Relaxed structures: ScMg2Se3F

Biaxial strain was applied to ScMg2Se3F in the (0001) plane. Positive strain is tensile. Indices refer to the conventional cell of the ordered crystal (P-6m2). The atoms and the rest of the lattice relaxed, so that the only stress is the imposed one.

ScMg2Se3F (P-6m2), relaxed in PBE (GPAW):
{"group": "P-6m2", "cell": {"a": 3.832, "c": 10.311}, "sites": [["F", "1b", 0, 0, 0.5], ["Mg", "2g", 0, 0, 0.1574], ["Sc", "1f", "2/3", "1/3", 0.5], ["Se", "1e", "2/3", "1/3", 0], ["Se", "2h", "1/3", "2/3", 0.3108]]}

ScMg2Se3F (P-6m2), relaxed in rSCAN (VASP):
{"group": "P-6m2", "cell": {"a": 3.806, "c": 10.227}, "sites": [["F", "1b", 0, 0, 0.5], ["Mg", "2g", 0, 0, 0.1573], ["Sc", "1f", "2/3", "1/3", 0.5], ["Se", "1e", "2/3", "1/3", 0], ["Se", "2h", "1/3", "2/3", 0.3103]]}

ScMg2Se3F (P-6m2), relaxed in WC (SIESTA):
{"group": "P-6m2", "cell": {"a": 3.808, "c": 10.229}, "sites": [["F", "1b", 0, 0, 0.5], ["Mg", "2g", 0, 0, 0.1588], ["Sc", "1f", "2/3", "1/3", 0.5], ["Se", "1e", "2/3", "1/3", 0], ["Se", "2h", "1/3", "2/3", 0.3135]]}

ScMg2Se3F (P-6m2), -3% biaxial strain in the (0001) plane, relaxed in PBEsol (VASP):
{"group": "P-6m2", "cell": {"a": 3.675, "c": 10.374}, "sites": [["F", "1b", 0, 0, 0.5], ["Mg", "2g", 0, 0, 0.1569], ["Sc", "1f", "2/3", "1/3", 0.5], ["Se", "1e", "2/3", "1/3", 0], ["Se", "2h", "1/3", "2/3", 0.3116]]}

ScMg2Se3F (P-6m2), -3% biaxial strain in the (0001) plane, relaxed in PBE (GPAW):
{"group": "P-6m2", "cell": {"a": 3.717, "c": 10.488}, "sites": [["F", "1b", 0, 0, 0.5], ["Mg", "2g", 0, 0, 0.1565], ["Sc", "1f", "2/3", "1/3", 0.5], ["Se", "1e", "2/3", "1/3", 0], ["Se", "2h", "1/3", "2/3", 0.3106]]}

ScMg2Se3F (P-6m2), -3% biaxial strain in the (0001) plane, relaxed in rSCAN (VASP):
{"group": "P-6m2", "cell": {"a": 3.692, "c": 10.393}, "sites": [["F", "1b", 0, 0, 0.5], ["Mg", "2g", 0, 0, 0.1563], ["Sc", "1f", "2/3", "1/3", 0.5], ["Se", "1e", "2/3", "1/3", 0], ["Se", "2h", "1/3", "2/3", 0.31]]}

ScMg2Se3F (P-6m2), -3% biaxial strain in the (0001) plane, relaxed in WC (SIESTA):
{"group": "P-6m2", "cell": {"a": 3.694, "c": 10.417}, "sites": [["F", "1b", 0, 0, 0.5], ["Mg", "2g", 0, 0, 0.1578], ["Sc", "1f", "2/3", "1/3", 0.5], ["Se", "1e", "2/3", "1/3", 0], ["Se", "2h", "1/3", "2/3", 0.3132]]}

ScMg2Se3F (P-6m2), -1.5% biaxial strain in the (0001) plane, relaxed in PBEsol (VASP):
{"group": "P-6m2", "cell": {"a": 3.732, "c": 10.28}, "sites": [["F", "1b", 0, 0, 0.5], ["Mg", "2g", 0, 0, 0.1573], ["Sc", "1f", "2/3", "1/3", 0.5], ["Se", "1e", "2/3", "1/3", 0], ["Se", "2h", "1/3", "2/3", 0.3117]]}

ScMg2Se3F (P-6m2), -1.5% biaxial strain in the (0001) plane, relaxed in PBE (GPAW):
{"group": "P-6m2", "cell": {"a": 3.774, "c": 10.399}, "sites": [["F", "1b", 0, 0, 0.5], ["Mg", "2g", 0, 0, 0.1569], ["Sc", "1f", "2/3", "1/3", 0.5], ["Se", "1e", "2/3", "1/3", 0], ["Se", "2h", "1/3", "2/3", 0.3107]]}

ScMg2Se3F (P-6m2), -1.5% biaxial strain in the (0001) plane, relaxed in rSCAN (VASP):
{"group": "P-6m2", "cell": {"a": 3.749, "c": 10.31}, "sites": [["F", "1b", 0, 0, 0.5], ["Mg", "2g", 0, 0, 0.1568], ["Sc", "1f", "2/3", "1/3", 0.5], ["Se", "1e", "2/3", "1/3", 0], ["Se", "2h", "1/3", "2/3", 0.3101]]}

ScMg2Se3F (P-6m2), -1.5% biaxial strain in the (0001) plane, relaxed in WC (SIESTA):
{"group": "P-6m2", "cell": {"a": 3.751, "c": 10.322}, "sites": [["F", "1b", 0, 0, 0.5], ["Mg", "2g", 0, 0, 0.1583], ["Sc", "1f", "2/3", "1/3", 0.5], ["Se", "1e", "2/3", "1/3", 0], ["Se", "2h", "1/3", "2/3", 0.3134]]}

ScMg2Se3F (P-6m2), +1.5% biaxial strain in the (0001) plane, relaxed in PBEsol (VASP):
{"group": "P-6m2", "cell": {"a": 3.845, "c": 10.096}, "sites": [["F", "1b", 0, 0, 0.5], ["Mg", "2g", 0, 0, 0.1583], ["Sc", "1f", "2/3", "1/3", 0.5], ["Se", "1e", "2/3", "1/3", 0], ["Se", "2h", "1/3", "2/3", 0.312]]}

ScMg2Se3F (P-6m2), +1.5% biaxial strain in the (0001) plane, relaxed in PBE (GPAW):
{"group": "P-6m2", "cell": {"a": 3.889, "c": 10.224}, "sites": [["F", "1b", 0, 0, 0.5], ["Mg", "2g", 0, 0, 0.1579], ["Sc", "1f", "2/3", "1/3", 0.5], ["Se", "1e", "2/3", "1/3", 0], ["Se", "2h", "1/3", "2/3", 0.3109]]}

ScMg2Se3F (P-6m2), +1.5% biaxial strain in the (0001) plane, relaxed in rSCAN (VASP):
{"group": "P-6m2", "cell": {"a": 3.864, "c": 10.145}, "sites": [["F", "1b", 0, 0, 0.5], ["Mg", "2g", 0, 0, 0.1578], ["Sc", "1f", "2/3", "1/3", 0.5], ["Se", "1e", "2/3", "1/3", 0], ["Se", "2h", "1/3", "2/3", 0.3105]]}

ScMg2Se3F (P-6m2), +1.5% biaxial strain in the (0001) plane, relaxed in WC (SIESTA):
{"group": "P-6m2", "cell": {"a": 3.866, "c": 10.136}, "sites": [["F", "1b", 0, 0, 0.5], ["Mg", "2g", 0, 0, 0.1595], ["Sc", "1f", "2/3", "1/3", 0.5], ["Se", "1e", "2/3", "1/3", 0], ["Se", "2h", "1/3", "2/3", 0.3137]]}

ScMg2Se3F (P-6m2), +3% biaxial strain in the (0001) plane, relaxed in PBEsol (VASP):
{"group": "P-6m2", "cell": {"a": 3.902, "c": 10.005}, "sites": [["F", "1b", 0, 0, 0.5], ["Mg", "2g", 0, 0, 0.159], ["Sc", "1f", "2/3", "1/3", 0.5], ["Se", "1e", "2/3", "1/3", 0], ["Se", "2h", "1/3", "2/3", 0.3122]]}

ScMg2Se3F (P-6m2), +3% biaxial strain in the (0001) plane, relaxed in PBE (GPAW):
{"group": "P-6m2", "cell": {"a": 3.947, "c": 10.137}, "sites": [["F", "1b", 0, 0, 0.5], ["Mg", "2g", 0, 0, 0.1586], ["Sc", "1f", "2/3", "1/3", 0.5], ["Se", "1e", "2/3", "1/3", 0], ["Se", "2h", "1/3", "2/3", 0.3111]]}

ScMg2Se3F (P-6m2), +3% biaxial strain in the (0001) plane, relaxed in rSCAN (VASP):
{"group": "P-6m2", "cell": {"a": 3.921, "c": 10.063}, "sites": [["F", "1b", 0, 0, 0.5], ["Mg", "2g", 0, 0, 0.1585], ["Sc", "1f", "2/3", "1/3", 0.5], ["Se", "1e", "2/3", "1/3", 0], ["Se", "2h", "1/3", "2/3", 0.3107]]}

ScMg2Se3F (P-6m2), +3% biaxial strain in the (0001) plane, relaxed in WC (SIESTA):
{"group": "P-6m2", "cell": {"a": 3.923, "c": 10.043}, "sites": [["F", "1b", 0, 0, 0.5], ["Mg", "2g", 0, 0, 0.1601], ["Sc", "1f", "2/3", "1/3", 0.5], ["Se", "1e", "2/3", "1/3", 0], ["Se", "2h", "1/3", "2/3", 0.3139]]}

ScMg2Se3F (P-6m2), +3% biaxial strain in the (0001) plane, other dimensions held, relaxed in PBEsol (VASP):
{"group": "P-6m2", "cell": {"a": 3.902, "c": 10.188}, "sites": [["F", "1b", 0, 0, 0.5], ["Mg", "2g", 0, 0, 0.1587], ["Sc", "1f", "2/3", "1/3", 0.5], ["Se", "1e", "2/3", "1/3", 0], ["Se", "2h", "1/3", "2/3", 0.3126]]}

ScMg2Se3F (P-6m2), +3% biaxial strain in the (0001) plane, other dimensions held, relaxed in PBE (GPAW):
{"group": "P-6m2", "cell": {"a": 3.947, "c": 10.312}, "sites": [["F", "1b", 0, 0, 0.5], ["Mg", "2g", 0, 0, 0.1583], ["Sc", "1f", "2/3", "1/3", 0.5], ["Se", "1e", "2/3", "1/3", 0], ["Se", "2h", "1/3", "2/3", 0.3114]]}

ScMg2Se3F (P-6m2), +3% biaxial strain in the (0001) plane, other dimensions held, relaxed in rSCAN (VASP):
{"group": "P-6m2", "cell": {"a": 3.921, "c": 10.227}, "sites": [["F", "1b", 0, 0, 0.5], ["Mg", "2g", 0, 0, 0.1582], ["Sc", "1f", "2/3", "1/3", 0.5], ["Se", "1e", "2/3", "1/3", 0], ["Se", "2h", "1/3", "2/3", 0.311]]}

ScMg2Se3F (P-6m2), +3% biaxial strain in the (0001) plane, other dimensions held, relaxed in WC (SIESTA):
{"group": "P-6m2", "cell": {"a": 3.923, "c": 10.229}, "sites": [["F", "1b", 0, 0, 0.5], ["Mg", "2g", 0, 0, 0.1598], ["Sc", "1f", "2/3", "1/3", 0.5], ["Se", "1e", "2/3", "1/3", 0], ["Se", "2h", "1/3", "2/3", 0.3143]]}
